Relaxed structures: Fm-3m MgO(100) on Fd-3m ZnAl2O4(100)

4 cells of MgO(100) on 1 of ZnAl2O4(100), with [01-1] along [011]; the film is strained by −3.7% and −3.7% in the plane and +2.4% along its normal. The learned potential PET-MAD placed the film on the substrate, for up to three pairs of terminations. DFT then relaxed up to 6 Å on each side of the interface, with the rest of the substrate held and the rest of the film rigid, and the same atoms of each slab alone.

The interface (18 Al, 36 Mg, 72 O and 9 Zn atoms), relaxed in r2SCAN+rVV10:
135
Lattice="5.7 0 0 0 5.7 0 0 0 51.2" pbc="T T F"
O 1.256 3.025 6.58
O 4.095 4.468 7.089
Al 5.627 3.745 7.255
Zn 2.728 3.066 7.721
O 5.605 1.133 8.758
Al 4.187 5.597 8.817
O 2.794 1.261 8.901
O 0.087 4.39 8.914
Al 1.339 0.062 9.128
O 2.712 4.457 9.145
Zn 5.699 2.673 9.964
O 4.083 0.008 10.821
O 1.557 0.072 10.932
Al 2.865 1.448 10.946
Al 2.824 4.289 10.983
O 1.567 2.847 11.091
O 4.112 2.855 11.072
Zn 5.629 0.003 11.992
O 2.85 1.587 12.873
O 2.85 4.113 12.873
Al 1.425 2.85 12.987
Al 4.275 2.85 12.987
O 0 1.587 13.102
O 0 4.113 13.102
Zn 2.85 0 13.995
O 1.263 2.85 14.888
O 4.437 2.85 14.888
Al 0 1.425 15.003
Al 0 4.275 15.003
O 1.263 0 15.117
O 4.437 0 15.117
Zn 2.85 2.85 16.01
O 0 1.263 16.903
O 0 4.437 16.903
Al 1.425 0 17.018
Al 4.275 0 17.018
O 2.85 1.263 17.132
O 2.85 4.437 17.132
Zn 0 2.85 18.026
O 1.587 0 18.919
O 4.113 0 18.919
Al 2.85 1.425 19.033
Al 2.85 4.275 19.033
O 1.587 2.85 19.148
O 4.113 2.85 19.148
Zn 5.698 0 20.011
O 2.844 1.573 20.959
Al 4.268 2.85 21.041
O 2.844 4.128 20.959
O 0.035 1.591 21.106
Al 1.444 2.85 21.052
O 0.035 4.109 21.106
Zn 2.84 0.001 22.186
Al 5.65 1.398 22.947
O 4.458 2.851 22.925
Al 5.65 4.303 22.947
O 4.542 0.001 23.013
O 1.201 2.851 22.99
O 1.206 0.001 23.462
Zn 2.852 2.85 24.153
Al 2.103 -0.001 25.148
O 3.049 1.391 25.227
O 3.05 4.309 25.226
O 1.354 5.699 26.788
Mg 2.995 1.492 27.253
Mg 2.995 4.206 27.252
Mg 0.057 1.434 27.485
O 1.5 2.849 27.497
O 4.401 2.849 27.527
Mg 0.057 4.264 27.486
O 4.333 5.699 27.543
O 0.106 1.401 29.617
O 2.912 1.411 29.639
Mg 1.523 2.849 29.581
Mg 4.345 2.849 29.601
O 0.106 4.297 29.617
O 2.912 4.287 29.639
Mg 4.334 5.699 29.588
Mg 1.522 5.699 29.793
Mg 0.076 1.429 31.795
Mg 2.937 1.431 31.796
O 1.504 2.849 31.798
O 4.359 2.849 31.779
Mg 0.076 4.268 31.795
Mg 2.937 4.266 31.796
O 1.505 5.699 31.823
O 4.357 5.699 31.795
O 0.08 1.423 33.95
O 2.93 1.423 33.95
Mg 1.505 2.849 33.95
Mg 4.355 2.849 33.95
O 0.08 4.274 33.95
O 2.93 4.274 33.95
Mg 1.505 5.699 33.95
Mg 4.355 5.699 33.95
Mg 0.08 1.423 36.092
Mg 2.93 1.423 36.092
O 1.505 2.849 36.092
O 4.355 2.849 36.092
Mg 0.08 4.274 36.092
Mg 2.93 4.274 36.092
O 1.505 5.699 36.092
O 4.355 5.699 36.092
O 0.08 1.423 38.233
O 2.93 1.423 38.233
Mg 1.505 2.849 38.233
Mg 4.355 2.849 38.233
O 0.08 4.274 38.233
O 2.93 4.274 38.233
Mg 1.505 5.699 38.233
Mg 4.355 5.699 38.233
Mg 0.079 1.423 40.379
Mg 2.929 1.423 40.379
O 1.504 2.848 40.358
O 4.354 2.848 40.358
Mg 0.079 4.273 40.379
Mg 2.929 4.273 40.379
O 1.504 5.698 40.358
O 4.354 5.698 40.358
O 0.077 1.423 42.496
O 2.927 1.423 42.496
Mg 1.502 2.848 42.516
Mg 4.352 2.848 42.516
O 0.077 4.273 42.496
O 2.927 4.273 42.496
Mg 1.502 5.698 42.516
Mg 4.352 5.698 42.516
Mg 0.077 1.423 44.652
Mg 2.927 1.423 44.652
O 1.502 2.848 44.66
O 4.353 2.848 44.66
Mg 0.077 4.273 44.652
Mg 2.927 4.273 44.652
O 1.502 5.698 44.66
O 4.353 5.698 44.66

The strained slab of Fm-3m MgO(100) alone (36 Mg and 36 O atoms), relaxed in r2SCAN+rVV10:
72
Lattice="5.7 0 0 0 5.7 0 0 0 30.24" pbc="T T F"
Mg 0.066 1.422 6.54
Mg 2.916 1.422 6.54
O 1.49 2.847 6.504
O 4.34 2.847 6.504
Mg 0.066 4.272 6.54
Mg 2.916 4.272 6.54
O 1.49 5.697 6.504
O 4.34 5.697 6.504
O 0.066 1.422 8.679
O 2.916 1.422 8.679
Mg 1.491 2.847 8.673
Mg 4.341 2.847 8.673
O 0.066 4.272 8.679
O 2.916 4.272 8.679
Mg 1.491 5.697 8.673
Mg 4.341 5.697 8.673
Mg 0.066 1.422 10.828
Mg 2.916 1.422 10.828
O 1.491 2.847 10.828
O 4.341 2.847 10.828
Mg 0.066 4.272 10.828
Mg 2.916 4.272 10.828
O 1.491 5.697 10.828
O 4.341 5.697 10.828
O 0.066 1.422 12.978
O 2.916 1.422 12.978
Mg 1.491 2.847 12.978
Mg 4.341 2.847 12.978
O 0.066 4.272 12.978
O 2.916 4.272 12.978
Mg 1.491 5.697 12.978
Mg 4.341 5.697 12.978
Mg 0.066 1.422 15.12
Mg 2.916 1.422 15.12
O 1.491 2.847 15.12
O 4.341 2.847 15.12
Mg 0.066 4.272 15.12
Mg 2.916 4.272 15.12
O 1.491 5.697 15.12
O 4.341 5.697 15.12
O 0.066 1.422 17.262
O 2.916 1.422 17.262
Mg 1.491 2.847 17.262
Mg 4.341 2.847 17.262
O 0.066 4.272 17.262
O 2.916 4.272 17.262
Mg 1.491 5.697 17.262
Mg 4.341 5.697 17.262
Mg 0.065 1.422 19.408
Mg 2.914 1.422 19.408
O 1.489 2.847 19.387
O 4.339 2.847 19.387
Mg 0.065 4.272 19.408
Mg 2.914 4.272 19.408
O 1.489 5.697 19.387
O 4.339 5.697 19.387
O 0.063 1.422 21.525
O 2.913 1.422 21.525
Mg 1.488 2.847 21.545
Mg 4.338 2.847 21.545
O 0.063 4.272 21.525
O 2.913 4.272 21.525
Mg 1.488 5.697 21.545
Mg 4.338 5.697 21.545
Mg 0.063 1.422 23.681
Mg 2.913 1.422 23.681
O 1.488 2.847 23.689
O 4.338 2.847 23.689
Mg 0.063 4.272 23.681
Mg 2.913 4.272 23.681
O 1.488 5.697 23.689
O 4.338 5.697 23.689

The interface (18 Al, 36 Mg, 72 O and 9 Zn atoms), relaxed in r2SCAN+rVV10:
135
Lattice="5.7 0 0 0 5.7 0 0 0 51.2" pbc="T T F"
O 1.222 3.282 6.548
O 4.199 5.044 7.039
Al 5.586 4.091 7.128
Zn 2.373 2.898 7.935
O 5.65 1.139 8.842
Al 4.188 5.674 8.762
O 0.074 4.367 8.903
O 2.756 1.27 8.968
O 2.735 4.435 9.129
Al 1.321 0.015 9.188
Zn 5.686 2.701 9.97
O 4.08 0.008 10.832
O 1.575 0.033 10.976
Al 2.866 1.433 10.994
Al 2.852 4.278 10.994
O 1.579 2.838 11.102
O 4.114 2.848 11.094
Zn 5.621 0 12.008
O 2.85 1.587 12.893
O 2.85 4.113 12.893
Al 1.425 2.85 13.007
Al 4.275 2.85 13.007
O 0 1.587 13.122
O 0 4.113 13.122
Zn 2.85 0 14.015
O 1.263 2.85 14.908
O 4.437 2.85 14.908
Al 0 1.425 15.023
Al 0 4.275 15.023
O 1.263 0 15.137
O 4.437 0 15.137
Zn 2.85 2.85 16.03
O 0 1.263 16.923
O 0 4.437 16.923
Al 1.425 0 17.038
Al 4.275 0 17.038
O 2.85 1.263 17.152
O 2.85 4.437 17.152
Zn 0 2.85 18.046
O 1.587 0 18.939
O 4.113 0 18.939
Al 2.85 1.425 19.053
Al 2.85 4.275 19.053
O 1.587 2.85 19.168
O 4.113 2.85 19.168
Zn 5.698 5.627 20.05
O 2.856 1.575 20.969
O 2.851 4.117 20.97
O 0.001 1.577 21.079
Al 1.428 2.858 21.065
Al 4.279 2.864 21.061
O 0.007 4.088 21.221
Zn 2.895 5.67 22.143
Al 5.697 1.313 22.87
O 1.26 2.751 22.95
O 4.449 2.769 23.013
O 4.523 5.685 23.142
O 1.273 0.024 23.302
Al 5.68 4.228 23.271
Zn 2.864 2.287 23.949
O 0.318 4.218 25.052
Al 1.452 5.542 25.244
O 2.591 1.137 25.317
Mg 5.631 3.985 27.097
O 1.394 5.458 27.085
Mg 2.863 1.243 27.311
O 4.255 2.628 27.509
O 4.258 5.455 27.532
Mg 5.654 1.21 27.62
O 1.384 2.63 27.572
Mg 2.837 4.025 27.626
Mg 4.258 5.46 29.649
O 2.813 1.18 29.675
O 5.687 1.178 29.673
Mg 1.39 2.627 29.653
Mg 4.258 2.628 29.665
O 2.811 4.06 29.676
O 5.685 4.057 29.752
Mg 1.394 5.464 29.809
Mg 2.831 1.199 31.844
O 4.248 2.617 31.84
Mg 5.67 4.04 31.847
Mg 5.67 1.199 31.86
O 1.403 2.617 31.852
Mg 2.83 4.04 31.86
O 1.403 5.473 31.868
O 4.248 5.472 31.854
O 2.826 1.195 34.003
O 5.676 1.195 34.003
Mg 1.401 2.62 34.003
Mg 4.251 2.62 34.003
O 2.826 4.045 34.003
O 5.676 4.045 34.003
Mg 1.401 5.47 34.003
Mg 4.251 5.47 34.003
Mg 2.826 1.195 36.145
Mg 5.676 1.195 36.145
O 1.401 2.62 36.145
O 4.251 2.62 36.145
Mg 2.826 4.045 36.145
Mg 5.676 4.045 36.145
O 1.401 5.47 36.145
O 4.251 5.47 36.145
O 2.826 1.195 38.287
O 5.676 1.195 38.287
Mg 1.401 2.62 38.287
Mg 4.251 2.62 38.287
O 2.826 4.045 38.287
O 5.676 4.045 38.287
Mg 1.401 5.47 38.287
Mg 4.251 5.47 38.287
Mg 2.825 1.195 40.433
Mg 5.675 1.195 40.433
O 1.4 2.62 40.412
O 4.25 2.62 40.412
Mg 2.825 4.045 40.433
Mg 5.675 4.045 40.433
O 1.4 5.47 40.412
O 4.25 5.47 40.412
O 2.823 1.195 42.55
O 5.673 1.195 42.55
Mg 1.399 2.62 42.57
Mg 4.248 2.62 42.57
O 2.823 4.045 42.55
O 5.673 4.045 42.55
Mg 1.399 5.47 42.57
Mg 4.248 5.47 42.57
Mg 2.823 1.195 44.706
Mg 5.673 1.195 44.706
O 1.399 2.62 44.714
O 4.249 2.62 44.714
Mg 2.823 4.045 44.706
Mg 5.673 4.045 44.706
O 1.399 5.47 44.714
O 4.249 5.47 44.714
